Relaxed structures from a DFT study of these cases:
- bis(ethylcyclopentadienyl)ruthenium adsorbed on a full inhibitor layer of CF3COOH (bound by CF3COOH → C2O2F3* + ½ H2; 6.3 per nm²) on bare Ru(0001)
- the reaction Ru(EtCp)2 → C14H17Ru* + H* (by C-H scission; Ru(EtCp)2 = bis(ethylcyclopentadienyl)ruthenium) at a full inhibitor layer of CF3COOH (bound by CF3COOH → C2O2F3* + ½ H2; 6.3 per nm²) on bare Ru(0001)
- the reaction [C2F3O2]* + Ru(EtCp)2 → EtCp* + [C2F3O2]Ru(EtCp)* (Ru(EtCp)2 = bis(ethylcyclopentadienyl)ruthenium) at a full inhibitor layer of CF3COOH (bound by CF3COOH → C2O2F3* + ½ H2; 6.3 per nm²) on bare Ru(0001)
- bis(ethylcyclopentadienyl)ruthenium adsorbed on a full inhibitor layer of CF3COOH (bound by CF3COOH → C2O2F3* + ½ H2; 6.3 per nm²), less one molecule per cell, on bare Ru(0001)
- the reaction Ru(EtCp)2 → C14H17Ru* + H* (by C-H scission; Ru(EtCp)2 = bis(ethylcyclopentadienyl)ruthenium) at a full inhibitor layer of CF3COOH (bound by CF3COOH → C2O2F3* + ½ H2; 6.3 per nm²), less one molecule per cell, on bare Ru(0001)
- the reaction [C2F3O2]* + Ru(EtCp)2 → EtCp* + [C2F3O2]Ru(EtCp)* (Ru(EtCp)2 = bis(ethylcyclopentadienyl)ruthenium) at a full inhibitor layer of CF3COOH (bound by CF3COOH → C2O2F3* + ½ H2; 6.3 per nm²), less one molecule per cell, on bare Ru(0001)

They can include metastable forms and reference structures, such as a clean host or a free molecule. Learned potentials proposed many of the starting structures, and made any amorphous part.

A slab (C18F27O18Ru100), relaxed in r2SCAN+rVV10 with the first 50 atoms held:
163
Lattice="13.485 0 0 -6.7425 11.6784 0 0 0 25" pbc="T T F"
Ru 0 1.557 6
Ru 2.697 1.557 6
Ru 5.394 1.557 6
Ru 8.091 1.557 6
Ru 10.788 1.557 6
Ru -1.349 3.893 6
Ru 1.348 3.893 6
Ru 4.045 3.893 6
Ru 6.742 3.893 6
Ru 9.439 3.893 6
Ru -2.697 6.229 6
Ru 0 6.229 6
Ru 2.697 6.229 6
Ru 5.394 6.229 6
Ru 8.091 6.229 6
Ru -4.046 8.564 6
Ru -1.349 8.564 6
Ru 1.348 8.564 6
Ru 4.045 8.564 6
Ru 6.742 8.564 6
Ru -5.394 10.9 6
Ru -2.697 10.9 6
Ru 0 10.9 6
Ru 2.697 10.9 6
Ru 5.394 10.9 6
Ru 1.348 0.779 8.126
Ru 4.045 0.779 8.126
Ru 6.742 0.779 8.126
Ru 9.439 0.779 8.126
Ru 12.136 0.779 8.126
Ru 0 3.114 8.126
Ru 2.697 3.114 8.126
Ru 5.394 3.114 8.126
Ru 8.091 3.114 8.126
Ru 10.788 3.114 8.126
Ru -1.349 5.45 8.126
Ru 1.348 5.45 8.126
Ru 4.045 5.45 8.126
Ru 6.742 5.45 8.126
Ru 9.439 5.45 8.126
Ru -2.697 7.786 8.126
Ru 0 7.786 8.126
Ru 2.697 7.786 8.126
Ru 5.394 7.786 8.126
Ru 8.091 7.786 8.126
Ru -4.046 10.121 8.126
Ru -1.349 10.121 8.126
Ru 1.348 10.121 8.126
Ru 4.045 10.121 8.126
Ru 6.742 10.121 8.126
Ru 0.003 1.553 10.25
Ru 8.085 1.555 10.248
Ru 9.439 3.898 10.249
Ru 5.392 6.217 10.249
Ru 4.041 8.566 10.241
Ru 2.698 10.898 10.248
Ru 2.695 1.553 10.258
Ru 5.397 1.551 10.272
Ru 10.787 1.556 10.253
Ru -1.348 3.89 10.259
Ru 1.341 3.893 10.256
Ru 4.049 3.893 10.256
Ru 6.74 3.891 10.259
Ru -2.697 6.239 10.269
Ru 0.002 6.228 10.26
Ru 2.697 6.228 10.262
Ru 8.091 6.224 10.265
Ru -4.049 8.561 10.268
Ru -1.35 8.557 10.261
Ru 1.352 8.565 10.264
Ru 6.749 8.563 10.252
Ru -5.395 10.904 10.259
Ru -2.702 10.905 10.251
Ru 0.007 10.904 10.259
Ru 5.393 10.898 10.251
Ru 5.389 7.815 12.249
Ru 1.324 0.767 12.323
Ru 4.052 0.787 12.317
Ru 6.78 0.776 12.321
Ru 9.483 0.763 12.263
Ru 12.088 0.788 12.269
Ru -0.005 3.101 12.317
Ru 2.687 3.117 12.258
Ru 5.37 3.108 12.314
Ru 8.114 3.093 12.296
Ru 10.79 3.068 12.266
Ru 1.341 5.425 12.301
Ru 9.469 5.437 12.307
Ru -1.369 5.455 12.301
Ru 4.044 5.464 12.312
Ru 6.745 5.453 12.305
Ru -2.7 7.827 12.334
Ru 0.006 7.802 12.305
Ru 2.728 7.778 12.302
Ru 8.064 7.765 12.31
Ru -4.036 10.119 12.288
Ru -1.347 10.144 12.257
Ru 1.357 10.109 12.316
Ru 4.056 10.142 12.279
Ru 6.719 10.127 12.295
O -3.944 10.031 14.334
O 1.065 0.577 14.403
O 7.136 0.876 14.401
O 4.099 0.994 14.396
O 8.252 2.833 14.365
O 5.16 2.984 14.393
O 0.262 3.208 14.385
O 1.304 5.206 14.376
O 9.696 5.285 14.391
O -1.545 5.388 14.378
O 6.851 5.578 14.374
O 4.063 5.71 14.392
O 7.885 7.579 14.394
O 2.943 7.663 14.375
O 0.082 7.974 14.371
O 1.232 9.913 14.385
O 6.65 10.32 14.36
O -2.758 8.124 14.459
C 7.845 1.778 14.911
C 4.619 1.995 14.946
C 0.844 4.174 14.926
C -2.658 5.209 14.927
C 7.411 6.546 14.934
C 3.557 6.716 14.933
C 0.645 8.946 14.928
C -3.349 9.112 14.95
C -6.344 11.331 14.924
C 8.38 1.555 16.346
F 9.72 1.663 16.302
C 1.141 4.073 16.439
C -2.579 4.754 16.404
C 6.758 11.509 16.411
F 12.533 0.766 16.46
C 4.615 1.972 16.494
F -1.737 3.709 16.467
C 7.536 6.493 16.472
C 3.736 6.894 16.458
C 0.528 9.024 16.464
C -3.384 9.335 16.481
F 2.476 4.179 16.589
F 4.263 8.103 16.686
F 8.084 0.351 16.807
F 8.81 6.716 16.819
F -0.373 9.976 16.754
F -2.902 10.548 16.757
F 5.483 1.037 16.909
F 0.76 2.915 16.95
F 9.734 4.352 16.867
F -4.656 9.309 16.898
F 6.274 10.387 16.929
F 3.408 1.651 16.953
F 4.985 3.141 16.999
F 7.161 5.32 16.955
F 4.535 5.966 16.965
F 6.795 7.457 17.022
F 0.108 7.88 16.985
F 1.688 9.365 17.018
F 1.045 0.242 17.141
F 0.564 5.064 17.11
F 2.558 6.831 17.076
F -2.685 8.428 17.143
F 7.901 2.473 17.182
F -2.106 5.728 17.176

A slab (C32F27H18O18Ru101), relaxed in r2SCAN+rVV10 with the first 50 atoms held:
196
Lattice="13.485 0 0 -6.7425 11.6784 0 0 0 32.5" pbc="T T F"
Ru 0 1.557 6
Ru 2.697 1.557 6
Ru 5.394 1.557 6
Ru 8.091 1.557 6
Ru 10.788 1.557 6
Ru -1.349 3.893 6
Ru 1.348 3.893 6
Ru 4.045 3.893 6
Ru 6.742 3.893 6
Ru 9.439 3.893 6
Ru -2.697 6.229 6
Ru 0 6.229 6
Ru 2.697 6.229 6
Ru 5.394 6.229 6
Ru 8.091 6.229 6
Ru -4.046 8.564 6
Ru -1.349 8.564 6
Ru 1.348 8.564 6
Ru 4.045 8.564 6
Ru 6.742 8.564 6
Ru -5.394 10.9 6
Ru -2.697 10.9 6
Ru 0 10.9 6
Ru 2.697 10.9 6
Ru 5.394 10.9 6
Ru 1.348 0.779 8.126
Ru 4.045 0.779 8.126
Ru 6.742 0.779 8.126
Ru 9.439 0.779 8.126
Ru 12.136 0.779 8.126
Ru 0 3.114 8.126
Ru 2.697 3.114 8.126
Ru 5.394 3.114 8.126
Ru 8.091 3.114 8.126
Ru 10.788 3.114 8.126
Ru -1.349 5.45 8.126
Ru 1.348 5.45 8.126
Ru 4.045 5.45 8.126
Ru 6.742 5.45 8.126
Ru 9.439 5.45 8.126
Ru -2.697 7.786 8.126
Ru 0 7.786 8.126
Ru 2.697 7.786 8.126
Ru 5.394 7.786 8.126
Ru 8.091 7.786 8.126
Ru -4.046 10.121 8.126
Ru -1.349 10.121 8.126
Ru 1.348 10.121 8.126
Ru 4.045 10.121 8.126
Ru 6.742 10.121 8.126
Ru 8.103 1.546 10.247
Ru 9.444 3.894 10.244
Ru -2.695 6.237 10.249
Ru 5.394 6.217 10.248
Ru -1.342 8.559 10.247
Ru 4.04 8.564 10.246
Ru 6.744 8.562 10.238
Ru 0.006 10.911 10.24
Ru 2.703 10.906 10.25
Ru 5.391 10.902 10.243
Ru 10.765 1.544 10.27
Ru 0.005 1.556 10.278
Ru 2.693 1.555 10.273
Ru 5.392 1.554 10.25
Ru -1.34 3.888 10.269
Ru 1.347 3.885 10.271
Ru 4.039 3.897 10.257
Ru 6.748 3.895 10.252
Ru 0.001 6.229 10.26
Ru 2.696 6.228 10.259
Ru 8.083 6.223 10.254
Ru -4.05 8.568 10.257
Ru 1.351 8.559 10.26
Ru -5.388 10.906 10.257
Ru -2.701 10.905 10.255
Ru 5.384 7.819 12.246
Ru -1.334 10.151 12.246
Ru 1.329 0.751 12.328
Ru 4.056 0.787 12.316
Ru 6.754 0.809 12.286
Ru 12.098 0.792 12.294
Ru 0.002 3.117 12.34
Ru 2.73 3.097 12.321
Ru 5.396 3.136 12.251
Ru 8.113 3.103 12.287
Ru 10.793 3.091 12.271
Ru 1.333 5.428 12.294
Ru 9.458 5.449 12.272
Ru -1.378 5.467 12.297
Ru 4.048 5.466 12.308
Ru 6.736 5.456 12.322
Ru -2.7 7.819 12.28
Ru 0.008 7.792 12.318
Ru 2.718 7.774 12.31
Ru 8.06 7.775 12.285
Ru -4.028 10.112 12.306
Ru 1.292 10.109 12.306
Ru 4.11 10.07 12.286
Ru 6.726 10.121 12.273
Ru 9.517 0.814 12.433
H 2.725 10.849 13.179
O 6.734 1.109 14.337
O 1.234 5.266 14.335
O 9.625 5.376 14.336
O -2.742 8.004 14.346
O 0.782 10.065 14.308
O 6.717 10.26 14.331
O 1.108 0.525 14.426
O 3.987 0.941 14.415
O 2.935 2.926 14.422
O 7.968 3.004 14.373
O -1.611 5.461 14.384
O 4.015 5.674 14.388
O 6.815 5.68 14.425
O 2.901 7.633 14.402
O 7.895 7.655 14.367
O -3.873 9.949 14.403
H 11.466 0.853 14.502
C 10.368 1.065 14.477
O 0.13 3.306 14.455
O 0.062 7.942 14.47
H 10.282 2.126 14.736
C 7.211 2.139 14.869
C 0.681 4.315 14.943
C -2.742 5.299 14.893
C 3.513 6.676 14.94
C 7.398 6.654 14.942
C -3.255 8.991 14.919
C 0.467 9.021 14.938
C -6.268 11.245 14.925
C 3.402 1.897 14.97
H 3.13 10.81 15.321
H 8.598 0.29 15.463
C 9.677 0.177 15.568
F 5.748 3.457 16.017
C 6.645 2.481 16.244
F 11.403 3.554 16.213
C 10.73 4.715 16.314
C -2.957 9.101 16.424
C 0.725 9.226 16.445
C 6.854 11.306 16.425
C 3.149 1.774 16.502
C 0.783 4.53 16.474
C 7.571 6.692 16.479
C 3.796 6.84 16.452
F 12.904 0.759 16.632
F 4.444 8.013 16.605
F 2.049 9.181 16.638
F -2.062 10.091 16.567
F 1.841 1.926 16.711
F 9.492 4.429 16.705
F 6.092 10.257 16.726
F 6.03 1.434 16.789
F 2.079 4.498 16.813
F 0.318 5.746 16.771
F 8.873 6.858 16.76
F 0.33 10.446 16.813
F 3.517 0.58 16.949
F 4.576 5.866 16.905
F -2.407 7.993 16.904
C 10.083 0.379 17.019
F 6.931 7.739 17.002
F 7.544 2.931 17.105
F 7.153 5.589 17.077
F -4.03 9.398 17.144
F 3.772 2.694 17.239
F 0.141 3.643 17.221
F -2.183 5.459 17.246
F 2.704 6.883 17.206
F 0.155 8.323 17.228
F -5.601 11.293 17.256
H 9.771 2.541 17.433
H 3.951 10 17.638
C 10.15 1.599 17.76
C 3.88 11.044 17.875
H 6.074 0.068 18.662
C 10.858 1.375 18.977
Ru 9.024 0.247 19.087
C 4.41 11.658 19.05
H 6.181 2.658 19.224
C 6.829 0.021 19.429
H 8.532 3.545 19.402
H 0.621 9.522 19.474
H 11.112 2.126 19.709
H 4.933 11.151 19.847
C 0.771 10.521 19.853
C 6.766 2.533 20.137
C 7.301 1.136 20.183
C 7.83 3.62 20.233
H 7.373 4.611 20.206
C 1.671 10.896 20.891
H 6.056 2.648 20.966
C 8.296 0.631 21.083
H 8.398 3.541 21.162
H 2.337 10.235 21.425
H 8.857 1.217 21.796

A slab (C32F27H18O18Ru101), relaxed in r2SCAN+rVV10 with the first 50 atoms held:
196
Lattice="13.485 0 0 -6.7425 11.6784 0 0 0 32.5" pbc="T T F"
Ru 0 1.557 6
Ru 2.697 1.557 6
Ru 5.394 1.557 6
Ru 8.091 1.557 6
Ru 10.788 1.557 6
Ru -1.349 3.893 6
Ru 1.348 3.893 6
Ru 4.045 3.893 6
Ru 6.742 3.893 6
Ru 9.439 3.893 6
Ru -2.697 6.229 6
Ru 0 6.229 6
Ru 2.697 6.229 6
Ru 5.394 6.229 6
Ru 8.091 6.229 6
Ru -4.046 8.564 6
Ru -1.349 8.564 6
Ru 1.348 8.564 6
Ru 4.045 8.564 6
Ru 6.742 8.564 6
Ru -5.394 10.9 6
Ru -2.697 10.9 6
Ru 0 10.9 6
Ru 2.697 10.9 6
Ru 5.394 10.9 6
Ru 1.348 0.779 8.126
Ru 4.045 0.779 8.126
Ru 6.742 0.779 8.126
Ru 9.439 0.779 8.126
Ru 12.136 0.779 8.126
Ru 0 3.114 8.126
Ru 2.697 3.114 8.126
Ru 5.394 3.114 8.126
Ru 8.091 3.114 8.126
Ru 10.788 3.114 8.126
Ru -1.349 5.45 8.126
Ru 1.348 5.45 8.126
Ru 4.045 5.45 8.126
Ru 6.742 5.45 8.126
Ru 9.439 5.45 8.126
Ru -2.697 7.786 8.126
Ru 0 7.786 8.126
Ru 2.697 7.786 8.126
Ru 5.394 7.786 8.126
Ru 8.091 7.786 8.126
Ru -4.046 10.121 8.126
Ru -1.349 10.121 8.126
Ru 1.348 10.121 8.126
Ru 4.045 10.121 8.126
Ru 6.742 10.121 8.126
Ru 8.098 1.545 10.247
Ru 9.445 3.889 10.244
Ru 2.695 6.225 10.25
Ru 5.391 6.222 10.246
Ru 1.342 8.56 10.236
Ru 4.041 8.568 10.243
Ru 6.742 8.566 10.245
Ru -0.003 10.909 10.239
Ru 2.693 10.905 10.246
Ru 5.389 10.907 10.248
Ru 10.768 1.546 10.259
Ru -0.002 1.557 10.272
Ru 2.7 1.551 10.265
Ru 5.393 1.559 10.259
Ru -1.343 3.887 10.269
Ru 1.346 3.884 10.263
Ru 4.049 3.889 10.259
Ru 6.746 3.898 10.256
Ru -2.697 6.24 10.253
Ru 0 6.225 10.251
Ru 8.084 6.231 10.256
Ru -4.051 8.569 10.266
Ru -1.352 8.563 10.26
Ru -5.393 10.902 10.254
Ru -2.693 10.902 10.26
Ru 5.378 7.824 12.247
Ru 1.325 0.759 12.304
Ru 4.063 0.779 12.319
Ru 6.779 0.754 12.271
Ru 12.083 0.795 12.304
Ru 0.009 3.121 12.339
Ru 2.728 3.084 12.293
Ru 5.451 3.12 12.314
Ru 8.11 3.108 12.274
Ru 10.785 3.087 12.271
Ru 1.333 5.43 12.285
Ru 9.457 5.449 12.272
Ru -1.38 5.465 12.293
Ru 4.041 5.465 12.296
Ru 6.738 5.477 12.302
Ru -2.718 7.814 12.304
Ru 0.009 7.798 12.287
Ru 2.704 7.778 12.289
Ru 8.05 7.783 12.302
Ru -4.03 10.118 12.298
Ru -1.284 10.125 12.304
Ru 1.36 10.146 12.264
Ru 4.066 10.09 12.287
Ru 6.718 10.132 12.291
Ru 9.497 0.778 12.473
H 2.656 10.805 13.321
O 2.897 2.918 14.338
O 8.027 3.046 14.341
O 1.231 5.284 14.322
O 9.608 5.361 14.342
O 1.153 0.579 14.373
O 3.981 0.943 14.414
H 11.676 0.988 14.411
C 10.558 1.137 14.404
O 5.776 3.039 14.414
O -1.631 5.469 14.377
O 4.006 5.679 14.375
O 6.796 5.67 14.392
O 2.854 7.623 14.351
O 7.847 7.658 14.413
O -2.831 8.013 14.396
O 0.061 7.979 14.362
O -3.927 9.977 14.379
O -0.839 10.05 14.399
O 6.717 10.332 14.371
O 0.145 3.318 14.465
H 10.427 2.191 14.692
C 3.465 1.96 14.921
C 6.919 2.904 14.905
C 0.694 4.333 14.944
C -2.757 5.297 14.896
C 3.502 6.697 14.896
C -3.337 9.024 14.934
C -0.225 9.07 14.9
C -6.169 11.288 14.916
C 7.368 6.63 14.95
H 3.409 10.846 15.173
H 8.864 0.302 15.44
C 9.948 0.193 15.489
F 6.555 1.008 16.147
F 1.682 9.588 16.11
F 4.727 8.067 16.249
C 7.011 2.267 16.303
F -1.885 3.719 16.314
C 10.741 4.75 16.336
C 3.886 7.006 16.349
C 0.385 9.278 16.302
C -6.204 11.338 16.448
C 3.479 2.157 16.45
C 0.77 4.596 16.473
C 7.565 6.522 16.483
C -3.171 9.166 16.464
F 8.264 2.19 16.727
F 4.023 3.338 16.733
F 9.555 4.255 16.681
F 0.074 5.703 16.742
F -2.678 10.366 16.747
F -0.162 0.742 16.815
F 2.042 4.848 16.808
F 8.872 6.625 16.752
C 10.438 0.273 16.93
F 2.224 2.181 16.903
F 7.135 5.349 16.943
F 4.533 6.014 16.94
F -2.328 8.242 16.935
F 6.715 10.247 16.953
F -0.177 10.284 16.956
F -4.985 11.449 16.961
F 4.138 1.207 17.103
F 2.866 7.374 17.114
F 0.327 8.192 17.06
F -4.333 9.039 17.102
F 6.308 2.869 17.249
F 0.323 3.62 17.248
F 6.954 7.491 17.157
F -2.361 5.607 17.27
H 4.031 9.781 17.298
H 10.47 2.414 17.574
C 4.114 10.791 17.655
C 10.706 1.392 17.782
H 6.512 0.509 18.602
C 11.394 0.938 18.947
C 4.737 11.193 18.874
Ru 9.422 0.098 18.999
H 0.607 9.69 19.212
C 7.242 0.252 19.355
H 7.195 2.99 19.364
H 5.2 10.536 19.594
H 11.771 1.566 19.741
H 9.653 3.346 19.675
C 0.944 10.606 19.668
C 7.922 1.184 20.198
C 7.691 2.661 20.276
C 8.953 3.488 20.499
H 8.71 4.549 20.562
C 1.898 10.709 20.719
C 8.795 0.417 21.038
H 6.984 2.851 21.093
H 2.425 9.888 21.18
H 9.462 3.209 21.424
H 9.461 0.819 21.787

A slab (C18F27O18Ru100), relaxed in r2SCAN+rVV10 with the first 50 atoms held:
163
Lattice="13.485 0 0 -6.7425 11.6784 0 0 0 25" pbc="T T F"
Ru 0 1.557 6
Ru 2.697 1.557 6
Ru 5.394 1.557 6
Ru 8.091 1.557 6
Ru 10.788 1.557 6
Ru -1.349 3.893 6
Ru 1.348 3.893 6
Ru 4.045 3.893 6
Ru 6.742 3.893 6
Ru 9.439 3.893 6
Ru -2.697 6.229 6
Ru 0 6.229 6
Ru 2.697 6.229 6
Ru 5.394 6.229 6
Ru 8.091 6.229 6
Ru -4.046 8.564 6
Ru -1.349 8.564 6
Ru 1.348 8.564 6
Ru 4.045 8.564 6
Ru 6.742 8.564 6
Ru -5.394 10.9 6
Ru -2.697 10.9 6
Ru 0 10.9 6
Ru 2.697 10.9 6
Ru 5.394 10.9 6
Ru 1.348 0.779 8.126
Ru 4.045 0.779 8.126
Ru 6.742 0.779 8.126
Ru 9.439 0.779 8.126
Ru 12.136 0.779 8.126
Ru 0 3.114 8.126
Ru 2.697 3.114 8.126
Ru 5.394 3.114 8.126
Ru 8.091 3.114 8.126
Ru 10.788 3.114 8.126
Ru -1.349 5.45 8.126
Ru 1.348 5.45 8.126
Ru 4.045 5.45 8.126
Ru 6.742 5.45 8.126
Ru 9.439 5.45 8.126
Ru -2.697 7.786 8.126
Ru 0 7.786 8.126
Ru 2.697 7.786 8.126
Ru 5.394 7.786 8.126
Ru 8.091 7.786 8.126
Ru -4.046 10.121 8.126
Ru -1.349 10.121 8.126
Ru 1.348 10.121 8.126
Ru 4.045 10.121 8.126
Ru 6.742 10.121 8.126
Ru 8.091 1.551 10.237
Ru 10.785 1.557 10.242
Ru 6.739 3.891 10.249
Ru 9.453 3.897 10.232
Ru 1.341 8.562 10.246
Ru 4.037 8.57 10.242
Ru 6.742 8.564 10.246
Ru 5.387 10.902 10.245
Ru 0.002 1.557 10.251
Ru 2.693 1.557 10.273
Ru 5.388 1.56 10.255
Ru -1.338 3.895 10.262
Ru 1.358 3.889 10.273
Ru 4.052 3.889 10.287
Ru -2.692 6.243 10.266
Ru 0.005 6.223 10.268
Ru 2.698 6.223 10.265
Ru 5.381 6.217 10.252
Ru 8.085 6.228 10.251
Ru -4.049 8.56 10.267
Ru -1.353 8.56 10.276
Ru -5.397 10.905 10.254
Ru -2.69 10.9 10.254
Ru 0.004 10.899 10.257
Ru 2.701 10.899 10.256
Ru 8.137 3.109 12.24
Ru 5.378 7.814 12.248
Ru 1.297 0.755 12.325
Ru 4.045 0.77 12.304
Ru 6.771 0.75 12.268
Ru 9.44 0.754 12.283
Ru 12.076 0.792 12.266
Ru 0.002 3.11 12.322
Ru 2.74 3.079 12.333
Ru 5.48 3.088 12.343
Ru 10.802 3.073 12.261
Ru 1.338 5.426 12.317
Ru 9.456 5.449 12.276
Ru -1.386 5.454 12.317
Ru 4.04 5.479 12.339
Ru 6.735 5.455 12.282
Ru -2.73 7.817 12.341
Ru -0.001 7.797 12.311
Ru 2.702 7.8 12.297
Ru 8.042 7.765 12.301
Ru -4.043 10.117 12.275
Ru -1.297 10.124 12.314
Ru 4.037 10.146 12.283
Ru 6.713 10.129 12.279
Ru 1.391 10.157 12.27
O 8.257 2.996 14.278
O 9.574 5.363 14.343
O 6.788 5.557 14.343
O -4.052 10.01 14.307
O 6.572 10.305 14.336
O 0.964 0.572 14.419
O 3.979 0.866 14.368
O 2.981 2.881 14.409
O 0.137 3.258 14.391
O 1.217 5.235 14.375
O -1.669 5.348 14.416
O 4.003 5.806 14.437
O 7.756 7.586 14.395
O 2.828 7.728 14.351
O 0.007 8.005 14.376
O -0.936 10.054 14.4
O 6.038 2.702 14.451
O -2.935 8.065 14.477
C 3.571 1.904 14.938
C 7.216 2.635 14.878
C 0.697 4.236 14.934
C -2.809 5.21 14.919
C 7.282 6.549 14.923
C 3.431 6.797 14.945
C -3.521 9.07 14.943
C -0.365 9.065 14.931
C -6.478 11.333 14.914
F 7.034 0.618 16.009
C 7.509 1.86 16.19
F 12.274 0.809 16.294
F 8.819 1.75 16.398
C 10.608 4.696 16.379
C 0.02 9.183 16.424
C 6.483 11.537 16.355
C 3.831 2.014 16.46
F 11.394 3.618 16.476
C 0.797 4.247 16.475
C 7.284 6.5 16.466
C 3.491 7.011 16.476
C -3.657 9.288 16.468
F 1.316 9.539 16.474
F 4.351 3.209 16.746
F 9.373 4.32 16.699
F 4.04 8.212 16.71
F 2.071 4.424 16.83
F -4.951 9.236 16.809
F 5.931 10.426 16.829
F -3.228 10.508 16.78
F 4.672 1.077 16.873
F 6.835 5.332 16.91
F 8.524 6.684 16.927
F 6.517 7.477 16.949
F 0.363 3.116 17.011
F 0.089 5.266 16.968
F 2.267 7.018 16.993
F -0.138 8.02 17.044
F 2.689 1.867 17.132
F 4.212 6.076 17.08
F -0.687 10.105 17.06
F 0.692 0.258 17.184
F -2.472 5.619 17.244
F -2.972 8.393 17.168
F 6.951 2.408 17.26
